Relaxed structures from a DFT study of Cl substituting for Ni at the Σ5 (210)[001] symmetric tilt grain boundary in CsCl-type NiAl

They can include metastable forms and reference structures, such as a clean host or a free molecule. Learned potentials proposed many of the starting structures, and made any amorphous part.

A periodic cell (Al88ClNi87), relaxed in r2SCAN with the first 24 atoms held:
176
Lattice="5.7275 6.4036 0 -5.7275 6.4036 0 0 0 28.8485" pbc="T T T"
Al -2.148 4.396 0.746
Al 0.716 4.396 0.746
Al 3.58 4.396 0.746
Al 0.716 10.8 0.746
Ni -3.58 6.177 1.605
Ni -0.716 6.177 1.605
Ni 2.148 6.177 1.605
Ni 5.012 6.177 1.605
Al 0.716 1.721 1.888
Al -2.148 8.125 1.888
Al 0.716 8.125 1.888
Al 3.58 8.125 1.888
Ni -2.148 4.043 27.233
Ni 0.716 4.044 27.233
Ni 3.58 4.043 27.233
Ni 0.716 10.447 27.233
Al -0.716 2.226 28.099
Al -3.58 8.63 28.099
Al -0.716 8.63 28.099
Al 2.148 8.63 28.099
Ni -5.012 6.721 28.502
Ni -2.148 6.721 28.502
Ni 0.716 6.721 28.502
Ni 3.58 6.721 28.502
Ni -0.716 3.609 2.631
Ni 2.147 3.61 2.632
Ni -0.716 10.013 2.631
Ni 2.15 10.014 2.632
Al -2.148 5.528 3.379
Al 0.716 5.528 3.379
Al 3.579 5.526 3.381
Al 0.716 11.93 3.381
Ni -0.717 1.099 3.917
Ni -3.581 7.505 3.914
Ni -0.716 7.508 3.917
Ni 2.148 7.504 3.914
Al -2.147 2.971 4.562
Al 0.713 2.971 4.563
Al -2.151 9.377 4.564
Al 0.718 9.377 4.563
Ni -0.717 4.864 5.248
Ni -0.717 11.266 5.25
Ni -3.574 4.863 5.251
Ni 2.141 4.863 5.251
Al -5.014 6.798 5.853
Al -2.148 6.803 5.85
Al 0.714 6.803 5.85
Al 3.58 6.798 5.854
Ni -0.718 2.297 6.467
Ni -3.59 8.699 6.462
Ni -0.717 8.709 6.468
Ni 2.155 8.699 6.461
Al 3.572 4.225 7.143
Al 0.719 10.628 7.143
Al -2.146 4.221 7.151
Al 0.711 4.221 7.151
Ni 5.009 6.147 7.781
Ni -3.577 6.154 7.776
Ni -0.718 6.151 7.776
Ni 2.14 6.154 7.777
Al 0.704 1.665 8.411
Al -2.149 8.076 8.386
Al 0.713 8.076 8.386
Al 3.587 8.068 8.411
Ni -0.718 9.993 9.047
Ni -0.719 3.599 9.069
Ni 2.142 3.595 9.057
Ni 2.148 10 9.057
Al -2.147 5.5 9.708
Al 0.71 5.499 9.708
Al 3.569 5.496 9.691
Al 0.721 11.9 9.691
Ni -3.549 7.43 10.293
Ni -0.719 7.431 10.312
Ni 2.111 7.43 10.293
Ni -0.72 0.984 10.382
Al -2.151 2.933 10.946
Al 0.711 2.933 10.946
Al -2.158 9.342 10.945
Al 0.719 9.341 10.944
Ni -0.719 11.215 11.611
Ni -3.577 4.82 11.668
Ni -0.719 4.846 11.654
Ni 2.139 4.818 11.67
Al -4.943 6.74 12.178
Al 3.503 6.739 12.178
Al -2.127 6.788 12.251
Al 0.689 6.788 12.25
Ni -0.721 2.311 12.793
Ni -3.603 8.658 12.795
Ni -0.719 8.74 12.809
Ni 2.163 8.659 12.795
Al -2.148 4.138 13.624
Al 0.709 4.137 13.625
Al 3.525 4.113 13.615
Al 0.764 10.517 13.614
Ni -3.504 6.045 14.055
Ni 2.063 6.046 14.056
Ni -0.719 6.074 14.076
Cl 5.008 6.801 14.314
Al -3.569 8.431 15.174
Al -0.72 8.441 15.188
Al 2.128 8.431 15.173
Al -0.72 2.413 15.321
Ni -5.017 6.625 16.045
Ni 3.576 6.624 16.045
Ni -2.161 6.672 16.037
Ni 0.722 6.672 16.038
Al -3.589 4.698 16.287
Al 2.149 4.697 16.288
Al -0.72 4.8 16.411
Al -0.72 11.022 16.468
Ni -2.193 2.821 17.11
Ni 0.751 2.82 17.112
Ni -2.17 9.175 17.104
Ni 0.729 9.175 17.103
Al -0.719 0.906 17.845
Al -3.587 7.272 17.835
Al -0.72 7.277 17.838
Al 2.148 7.273 17.835
Ni -2.173 5.302 18.372
Ni 0.734 5.301 18.372
Ni 3.573 5.314 18.355
Ni 0.717 11.718 18.355
Al -0.72 3.436 19.033
Al 2.162 3.43 19.041
Al -0.719 9.825 19.036
Al 2.127 9.834 19.041
Ni 0.716 1.538 19.708
Ni -2.147 7.924 19.717
Ni 0.709 7.923 19.717
Ni 3.573 7.94 19.708
Al -3.589 5.987 20.319
Al -0.719 5.979 20.312
Al 2.152 5.987 20.319
Al 5.009 5.991 20.308
Ni -2.159 4.08 20.936
Ni 0.723 4.08 20.935
Ni 3.589 4.08 20.949
Ni 0.703 10.483 20.95
Al -0.718 2.146 21.612
Al -3.581 8.546 21.616
Al -0.718 8.543 21.619
Al 2.145 8.546 21.616
Ni -5.018 6.607 22.249
Ni -2.15 6.605 22.246
Ni 0.715 6.605 22.246
Ni 3.583 6.607 22.249
Al -3.582 4.687 22.876
Al -0.717 4.684 22.871
Al 2.147 4.687 22.876
Al -0.717 11.091 22.881
Ni -2.149 2.747 23.527
Ni 0.715 2.748 23.527
Ni -2.15 9.148 23.532
Ni 0.716 9.148 23.532
Al -0.716 0.844 24.175
Al -3.582 7.244 24.172
Al -0.717 7.243 24.171
Al 2.148 7.244 24.172
Ni -2.147 5.332 24.806
Ni 0.714 5.332 24.805
Ni 3.578 5.332 24.808
Ni 0.716 11.735 24.809
Al -0.716 3.399 25.401
Al 2.146 3.4 25.402
Al -0.717 9.803 25.403
Al 2.149 9.804 25.402
Ni 0.716 1.51 26.113
Ni -2.148 7.914 26.108
Ni 0.716 7.915 26.108
Ni 3.579 7.913 26.112
Al -3.579 5.969 26.734
Al -0.716 5.97 26.733
Al 2.147 5.97 26.734
Al 5.012 5.97 26.735

A slab (Al88ClNi87), relaxed in r2SCAN with the first 24 atoms held:
176
Lattice="5.7275 6.4036 0 -5.7275 6.4036 0 0 0 40.62" pbc="T T F"
Ni -2.148 4.039 18.481
Ni 0.717 4.04 18.481
Ni 3.581 4.039 18.481
Ni 0.717 10.443 18.481
Al -0.716 2.218 19.343
Al -3.579 8.622 19.343
Al -0.715 8.622 19.343
Al 2.149 8.622 19.343
Ni -5.011 6.712 19.749
Ni -2.147 6.712 19.749
Ni 0.717 6.712 19.749
Ni 3.58 6.712 19.749
Al -2.148 4.391 20.841
Al 0.717 4.391 20.841
Al 3.581 4.391 20.841
Al 0.717 10.795 20.841
Ni -3.579 6.17 21.699
Ni -0.716 6.17 21.699
Ni 2.149 6.17 21.699
Ni 5.013 6.17 21.699
Al 0.717 1.718 21.979
Al -2.147 8.121 21.979
Al 0.717 8.121 21.979
Al 3.58 8.121 21.979
Al -0.721 1.966 6.499
Al -3.585 8.37 6.499
Al -0.722 8.37 6.499
Al 2.143 8.37 6.499
Ni -5.017 6.618 7.209
Ni -2.153 6.618 7.209
Ni 0.711 6.618 7.209
Ni 3.575 6.618 7.209
Al -3.585 4.709 7.62
Al -0.721 4.709 7.62
Al 2.143 4.709 7.62
Al -0.721 11.112 7.62
Ni -2.153 2.816 8.291
Ni 0.711 2.816 8.291
Ni -2.154 9.219 8.291
Ni 0.71 9.219 8.29
Al -0.72 0.849 9.042
Al -3.584 7.252 9.042
Al -0.721 7.252 9.042
Al 2.143 7.252 9.042
Ni -2.152 5.291 9.627
Ni 0.712 5.291 9.627
Ni 3.576 5.291 9.627
Ni 0.712 11.695 9.627
Al -0.719 3.386 10.252
Al 2.144 3.386 10.252
Al -0.719 9.79 10.252
Al 2.144 9.79 10.252
Ni 0.712 1.475 10.948
Ni -2.151 7.879 10.948
Ni 0.712 7.879 10.948
Ni 3.576 7.879 10.948
Al -3.582 5.948 11.554
Al -0.719 5.948 11.554
Al 2.145 5.948 11.554
Al 5.009 5.948 11.554
Ni -2.15 4.029 12.176
Ni 0.714 4.029 12.176
Ni 3.578 4.03 12.176
Ni 0.714 10.433 12.176
Al -0.718 2.105 12.847
Al -3.582 8.509 12.847
Al -0.718 8.509 12.847
Al 2.146 8.509 12.847
Ni -5.013 6.575 13.492
Ni -2.149 6.575 13.492
Ni 0.715 6.575 13.492
Ni 3.579 6.575 13.492
Al -3.581 4.658 14.109
Al -0.717 4.658 14.109
Al 2.147 4.658 14.109
Al -0.717 11.062 14.109
Ni -2.148 2.729 14.759
Ni 0.715 2.729 14.76
Ni -2.148 9.133 14.76
Ni 0.715 9.133 14.76
Al -0.716 0.828 15.414
Al -3.58 7.232 15.415
Al -0.716 7.232 15.414
Al 2.147 7.232 15.414
Ni -2.148 5.319 16.038
Ni 0.716 5.319 16.038
Ni 3.58 5.319 16.038
Ni 0.716 11.722 16.037
Al -0.716 3.388 16.643
Al 2.148 3.388 16.643
Al -0.715 9.791 16.643
Al 2.148 9.791 16.643
Ni 0.716 1.502 17.354
Ni -2.148 7.905 17.355
Ni 0.716 7.905 17.354
Ni 3.58 7.905 17.354
Al -3.579 5.962 17.973
Al -0.716 5.962 17.974
Al 2.148 5.962 17.973
Al 5.012 5.962 17.973
Ni -0.713 3.61 22.732
Ni 2.15 3.609 22.73
Ni -0.716 10.011 22.729
Ni 2.149 10.012 22.73
Al -2.148 5.534 23.482
Al 0.719 5.535 23.483
Al 3.581 5.535 23.483
Al 0.714 11.937 23.483
Ni -0.715 1.116 24.014
Ni -3.584 7.515 24.011
Ni -0.716 7.515 24.013
Ni 2.152 7.52 24.015
Al -2.146 2.991 24.672
Al 0.718 2.989 24.674
Al -2.15 9.389 24.673
Al 0.715 9.391 24.672
Ni -3.586 4.886 25.358
Ni -0.713 4.89 25.359
Ni 2.153 4.888 25.366
Ni -0.72 11.285 25.363
Al -5.019 6.827 25.96
Al -2.154 6.827 25.957
Al 0.721 6.831 25.956
Al 3.584 6.829 25.96
Ni -0.715 2.336 26.592
Ni -3.585 8.726 26.585
Ni -0.721 8.727 26.581
Ni 2.153 8.737 26.584
Al 3.579 4.249 27.273
Al -2.15 4.264 27.256
Al 0.722 4.257 27.265
Al 0.706 10.658 27.264
Ni -3.598 6.194 27.891
Ni -0.71 6.198 27.879
Ni 2.157 6.192 27.889
Ni 5.007 6.187 27.903
Al 0.706 1.706 28.532
Al -2.158 8.108 28.524
Al 0.722 8.114 28.513
Al 3.587 8.111 28.529
Ni -0.717 3.637 29.166
Ni 2.148 3.623 29.198
Ni -0.721 10.016 29.202
Ni 2.143 10.038 29.162
Al 0.726 5.549 29.808
Al 3.58 5.538 29.83
Al -2.152 5.562 29.783
Al 0.697 11.944 29.832
Ni -0.695 7.476 30.427
Ni 2.159 7.455 30.425
Ni -0.725 1.036 30.479
Ni -3.611 7.454 30.455
Al -2.168 2.993 31.073
Al 0.709 2.985 31.085
Al -2.155 9.379 31.104
Al 0.733 9.398 31.1
Ni -3.564 4.946 31.69
Ni -0.738 4.923 31.667
Ni 2.161 4.903 31.758
Ni -0.743 11.302 31.796
Al -2.118 6.899 32.339
Al 3.576 6.837 32.45
Al 0.708 6.884 32.365
Al -5.063 6.835 32.498
Ni -0.749 2.387 32.88
Ni -3.614 8.755 32.953
Ni -0.698 8.832 32.986
Ni 2.178 8.758 32.952
Al 0.81 10.655 33.641
Al -2.128 4.202 33.704
Al 0.648 4.201 33.651
Al 3.543 4.182 33.729
Ni -3.42 6.145 34.086
Ni -0.728 6.14 34.096
Ni 1.994 6.111 34.157
Cl 3.409 5.258 35.724

A slab (Al88ClNi87), relaxed in r2SCAN with the first 24 atoms held:
176
Lattice="5.7275 6.4036 0 -5.7275 6.4036 0 0 0 40.62" pbc="T T F"
Ni -2.148 4.039 18.481
Ni 0.717 4.04 18.481
Ni 3.581 4.039 18.481
Ni 0.717 10.443 18.481
Al -0.716 2.218 19.343
Al -3.579 8.622 19.343
Al -0.715 8.622 19.343
Al 2.149 8.622 19.343
Ni -5.011 6.712 19.749
Ni -2.147 6.712 19.749
Ni 0.717 6.712 19.749
Ni 3.58 6.712 19.749
Al -2.148 4.391 20.841
Al 0.717 4.391 20.841
Al 3.581 4.391 20.841
Al 0.717 10.795 20.841
Ni -3.579 6.17 21.699
Ni -0.716 6.17 21.699
Ni 2.149 6.17 21.699
Ni 5.013 6.17 21.699
Al 0.717 1.718 21.979
Al -2.147 8.121 21.979
Al 0.717 8.121 21.979
Al 3.58 8.121 21.979
Cl -0.723 9.25 4.401
Al -0.722 8.356 6.359
Al -0.721 1.948 6.509
Al -3.63 8.341 6.539
Al 2.187 8.341 6.539
Ni -5.033 6.587 7.23
Ni -2.157 6.627 7.234
Ni 0.714 6.627 7.234
Ni 3.591 6.587 7.23
Al -3.586 4.691 7.619
Al -0.721 4.715 7.603
Al 2.143 4.691 7.618
Al -0.721 11.083 7.636
Ni -2.133 2.817 8.31
Ni 0.691 2.817 8.309
Ni -2.138 9.18 8.264
Ni 0.695 9.181 8.263
Al -0.72 7.245 9.035
Al -0.72 0.845 9.061
Al -3.602 7.242 9.057
Al 2.161 7.243 9.057
Ni -2.158 5.293 9.626
Ni 0.718 5.294 9.625
Ni 3.579 5.283 9.633
Ni 0.709 11.687 9.633
Al 2.148 3.384 10.246
Al -0.719 9.786 10.245
Al 2.141 9.788 10.246
Al -0.719 3.392 10.263
Ni -2.153 7.884 10.924
Ni 0.714 7.883 10.924
Ni 0.708 1.483 10.963
Ni 3.581 7.886 10.963
Al -3.585 5.949 11.559
Al 2.148 5.949 11.559
Al 5.009 5.947 11.559
Al -0.719 5.95 11.556
Ni -2.155 4.034 12.171
Ni 0.719 4.034 12.171
Ni 3.58 4.026 12.175
Ni 0.712 10.429 12.175
Al -3.577 8.507 12.847
Al -0.718 8.502 12.839
Al 2.142 8.507 12.847
Al -0.718 2.11 12.858
Ni -5.012 6.574 13.499
Ni -2.148 6.569 13.496
Ni 0.714 6.569 13.496
Ni 3.578 6.575 13.498
Al -3.581 4.655 14.11
Al -0.717 4.655 14.11
Al 2.147 4.655 14.11
Al -0.717 11.059 14.109
Ni -2.151 2.726 14.765
Ni 0.718 2.727 14.766
Ni -2.146 9.128 14.759
Ni 0.713 9.128 14.759
Al -0.716 0.827 15.418
Al -3.578 7.229 15.416
Al -0.716 7.226 15.414
Al 2.146 7.229 15.416
Ni -2.148 5.313 16.043
Ni 0.716 5.313 16.043
Ni 3.58 5.317 16.037
Ni 0.716 11.721 16.037
Al -0.716 3.385 16.645
Al 2.15 3.386 16.644
Al -0.716 9.79 16.643
Al 2.146 9.789 16.644
Ni 0.717 1.5 17.356
Ni -2.146 7.904 17.353
Ni 0.715 7.904 17.353
Ni 3.579 7.904 17.356
Al -3.579 5.961 17.975
Al -0.716 5.961 17.975
Al 2.148 5.962 17.974
Al 5.012 5.962 17.974
Ni -0.714 3.608 22.729
Ni 2.149 3.61 22.73
Ni -0.715 10.012 22.73
Ni 2.149 10.013 22.73
Al -2.148 5.534 23.485
Al 0.717 5.534 23.485
Al 3.582 5.535 23.485
Al 0.716 11.938 23.485
Ni -0.715 1.116 24.012
Ni -3.58 7.519 24.011
Ni -0.716 7.518 24.009
Ni 2.149 7.519 24.011
Al -2.146 2.991 24.674
Al 0.716 2.992 24.674
Al -2.146 9.393 24.672
Al 0.716 9.393 24.672
Ni -3.583 4.887 25.366
Ni -0.716 4.894 25.37
Ni 2.152 4.887 25.365
Ni -0.716 11.29 25.37
Al -5.013 6.832 25.957
Al -2.149 6.833 25.955
Al 0.717 6.833 25.955
Al 3.581 6.832 25.957
Ni -0.716 2.336 26.59
Ni -3.578 8.738 26.585
Ni -0.716 8.738 26.587
Ni 2.146 8.738 26.585
Al -2.153 4.256 27.269
Al 0.719 4.256 27.268
Al 3.584 4.255 27.277
Al 0.711 10.658 27.277
Ni -3.581 6.196 27.883
Ni -0.717 6.198 27.888
Ni 2.147 6.196 27.882
Ni 5.011 6.197 27.891
Al 0.722 1.706 28.523
Al -2.149 8.114 28.522
Al 0.715 8.113 28.522
Al 3.572 8.11 28.523
Ni -0.717 3.609 29.177
Ni 2.157 3.616 29.194
Ni -0.717 10.017 29.226
Ni 2.136 10.019 29.195
Al -2.146 5.545 29.798
Al 0.711 5.545 29.797
Al 3.57 5.551 29.802
Al 0.722 11.954 29.802
Ni -0.718 1.053 30.433
Ni -3.565 7.465 30.449
Ni -0.718 7.454 30.424
Ni 2.129 7.466 30.449
Al -2.137 2.989 31.093
Al 0.701 2.988 31.093
Al -2.131 9.378 31.16
Al 0.695 9.378 31.161
Ni -3.564 4.91 31.681
Ni -0.718 4.934 31.706
Ni 2.127 4.91 31.68
Ni -0.718 11.333 31.686
Al 3.578 6.85 32.385
Al -5.014 6.85 32.385
Al -2.119 6.919 32.409
Al 0.684 6.919 32.409
Ni -0.718 2.366 32.97
Ni 2.069 2.375 32.954
Ni 2.223 8.779 32.955
Al 3.519 4.24 33.649
Al -2.152 4.235 33.712
Al 0.717 4.235 33.711
Al 0.772 10.644 33.65
Ni 5.009 6.033 34.098
Ni -3.538 6.172 34.114
Ni 2.102 6.172 34.114
Ni -0.717 6.074 34.156

A slab (Al88ClNi87), relaxed in r2SCAN with the first 24 atoms held:
176
Lattice="5.7275 6.4036 0 -5.7275 6.4036 0 0 0 40.62" pbc="T T F"
Ni -2.148 4.039 18.481
Ni 0.717 4.04 18.481
Ni 3.581 4.039 18.481
Ni 0.717 10.443 18.481
Al -0.716 2.218 19.343
Al -3.579 8.622 19.343
Al -0.715 8.622 19.343
Al 2.149 8.622 19.343
Ni -5.011 6.712 19.749
Ni -2.147 6.712 19.749
Ni 0.717 6.712 19.749
Ni 3.58 6.712 19.749
Al -2.148 4.391 20.841
Al 0.717 4.391 20.841
Al 3.581 4.391 20.841
Al 0.717 10.795 20.841
Ni -3.579 6.17 21.699
Ni -0.716 6.17 21.699
Ni 2.149 6.17 21.699
Ni 5.013 6.17 21.699
Al 0.717 1.718 21.979
Al -2.147 8.121 21.979
Al 0.717 8.121 21.979
Al 3.58 8.121 21.979
Al -0.721 1.966 6.499
Al -3.585 8.37 6.499
Al -0.721 8.37 6.499
Al 2.143 8.37 6.499
Ni -5.017 6.618 7.209
Ni -2.153 6.618 7.209
Ni 0.711 6.618 7.209
Ni 3.574 6.618 7.209
Al -3.585 4.709 7.62
Al -0.721 4.709 7.62
Al 2.142 4.709 7.62
Al -0.721 11.112 7.62
Ni -2.153 2.816 8.291
Ni 0.71 2.816 8.291
Ni -2.153 9.219 8.291
Ni 0.71 9.219 8.291
Al -0.721 0.849 9.042
Al -3.584 7.252 9.042
Al -0.721 7.252 9.042
Al 2.143 7.252 9.042
Ni -2.152 5.291 9.627
Ni 0.712 5.291 9.627
Ni 3.576 5.291 9.627
Ni 0.712 11.695 9.627
Al -0.72 3.386 10.252
Al 2.144 3.386 10.252
Al -0.719 9.79 10.252
Al 2.144 9.79 10.252
Ni 0.712 1.475 10.948
Ni -2.151 7.879 10.948
Ni 0.712 7.879 10.948
Ni 3.576 7.879 10.948
Al -3.582 5.948 11.554
Al -0.719 5.948 11.554
Al 2.145 5.947 11.554
Al 5.009 5.948 11.554
Ni -2.15 4.03 12.176
Ni 0.714 4.029 12.176
Ni 3.577 4.029 12.176
Ni 0.714 10.433 12.176
Al -0.718 2.105 12.847
Al -3.582 8.509 12.847
Al -0.718 8.509 12.847
Al 2.146 8.509 12.847
Ni -5.013 6.575 13.492
Ni -2.149 6.575 13.492
Ni 0.715 6.575 13.492
Ni 3.579 6.575 13.492
Al -3.581 4.658 14.109
Al -0.717 4.658 14.109
Al 2.147 4.658 14.109
Al -0.717 11.062 14.109
Ni -2.148 2.729 14.76
Ni 0.715 2.729 14.76
Ni -2.148 9.133 14.76
Ni 0.715 9.133 14.76
Al -0.716 0.828 15.415
Al -3.58 7.232 15.414
Al -0.716 7.232 15.414
Al 2.148 7.232 15.414
Ni -2.148 5.319 16.038
Ni 0.716 5.319 16.038
Ni 3.58 5.319 16.037
Ni 0.716 11.722 16.037
Al -0.716 3.388 16.643
Al 2.148 3.388 16.643
Al -0.716 9.791 16.643
Al 2.148 9.791 16.643
Ni 0.716 1.502 17.354
Ni -2.147 7.905 17.354
Ni 0.716 7.905 17.354
Ni 3.58 7.905 17.354
Al -3.579 5.962 17.973
Al -0.716 5.962 17.974
Al 2.148 5.962 17.973
Al 5.012 5.962 17.974
Ni -0.716 3.61 22.731
Ni 2.148 3.608 22.731
Ni -0.714 10.01 22.73
Ni 2.15 10.012 22.73
Al -2.148 5.535 23.482
Al 0.717 5.534 23.482
Al 3.582 5.532 23.482
Al 0.717 11.936 23.482
Ni -0.717 1.112 24.01
Ni -3.583 7.518 24.014
Ni -0.715 7.517 24.018
Ni 2.152 7.514 24.011
Al -2.146 2.987 24.674
Al 0.711 2.988 24.673
Al -2.148 9.389 24.672
Al 0.721 9.388 24.673
Ni -3.581 4.886 25.362
Ni -0.719 4.89 25.362
Ni 2.148 4.882 25.36
Ni -0.712 11.281 25.359
Al -5.019 6.826 25.957
Al -2.154 6.829 25.955
Al 0.721 6.827 25.956
Al 3.585 6.822 25.959
Ni -0.721 2.325 26.59
Ni -3.591 8.733 26.584
Ni -0.713 8.729 26.586
Ni 2.159 8.723 26.584
Al -2.151 4.252 27.269
Al 0.707 4.255 27.263
Al 3.582 4.252 27.258
Al 0.721 10.651 27.266
Ni -3.591 6.192 27.883
Ni -0.72 6.197 27.873
Ni 2.155 6.186 27.889
Ni 5.015 6.182 27.9
Al 0.701 1.703 28.531
Al -2.162 8.108 28.514
Al 0.731 8.105 28.52
Al 3.588 8.1 28.542
Ni -0.726 3.632 29.195
Ni 2.144 3.628 29.16
Ni -0.714 10.012 29.172
Ni 2.152 10.023 29.194
Al 3.587 5.542 29.813
Al -2.155 5.55 29.801
Al 0.706 5.554 29.797
Al 0.717 11.938 29.823
Ni -3.601 7.454 30.431
Ni -0.726 7.479 30.406
Ni -0.699 1.023 30.506
Ni 2.153 7.438 30.465
Al -2.159 2.965 31.089
Al 0.73 2.995 31.072
Al -2.162 9.399 31.084
Al 0.719 9.387 31.098
Ni -3.567 4.931 31.743
Ni -0.727 4.921 31.718
Ni 2.139 4.947 31.693
Ni -0.719 11.317 31.737
Al -2.138 6.893 32.339
Al 0.64 6.876 32.375
Al -5.008 6.812 32.522
Al 3.621 6.828 32.494
Ni -0.672 2.366 32.881
Ni -3.609 8.77 32.922
Ni 2.142 8.702 32.955
Ni -0.736 8.858 32.965
Al -2.126 4.095 33.634
Al 3.51 4.256 33.647
Al 0.699 4.195 33.694
Al 0.766 10.622 33.657
Ni 1.998 6.126 34.088
Ni -3.377 6.019 34.157
Ni -0.798 6.056 34.158
Cl -2.108 6.419 35.915
